Relaxed structures: P4/mmm NbIr(110) on P4/nmm SmSF(001)

1 cell of NbIr(110) on 1 of SmSF(001), with [1-10] along [100]; the film is strained by +0.2% and −4.2% in the plane and +3.0% along its normal. The learned potential PET-MAD placed the film on the substrate, for up to three pairs of terminations. DFT then relaxed up to 6 Å on each side of the interface, with the rest of the substrate held and the rest of the film rigid, and the same atoms of each slab alone.

The interface (6 F, 6 Ir, 6 Nb, 6 S and 6 Sm atoms), relaxed in r2SCAN+rVV10:
30
Lattice="3.8662 0 0 0 3.8662 0 0 0 44.8" pbc="T T F"
S 1.939 0.001 6.791
Sm 0.008 1.929 7.721
F 0.007 0 9.226
F 1.937 1.933 9.226
Sm 1.931 0 10.749
S 0 1.933 11.553
S 1.933 0 13.572
Sm 0 1.933 14.43
F 0 0 15.99
F 1.933 1.933 15.99
Sm 1.933 0 17.549
S 0 1.933 18.407
S 1.933 0 20.426
Sm 3.863 1.933 21.283
F 3.86 0 22.838
F 1.923 1.933 22.841
Sm 1.924 3.865 24.417
S 3.852 1.933 25.144
Nb 3.681 1.963 27.551
Ir 1.82 0.009 27.817
Ir 3.712 0.043 29.806
Nb 1.747 1.968 29.869
Ir 1.774 0.032 31.907
Nb 3.702 1.967 31.906
Ir 3.714 0.033 33.987
Nb 1.779 1.969 33.99
Ir 1.785 0.032 36.069
Nb 3.717 1.969 36.068
Ir 3.72 0.031 38.071
Nb 1.792 1.974 38.198

The strained slab of P4/mmm NbIr(110) alone (6 Ir and 6 Nb atoms), relaxed in r2SCAN+rVV10:
12
Lattice="3.8662 0 0 0 3.8662 0 0 0 24" pbc="T T F"
Nb 3.649 2.078 6.727
Ir 1.706 3.862 6.894
Ir 3.641 0.023 8.872
Nb 1.708 1.949 8.912
Ir 1.707 0.024 10.963
Nb 3.638 1.96 10.959
Ir 3.64 0.026 13.046
Nb 1.705 1.962 13.049
Ir 1.711 0.025 15.127
Nb 3.643 1.963 15.127
Ir 3.646 0.025 17.13
Nb 1.719 1.968 17.257
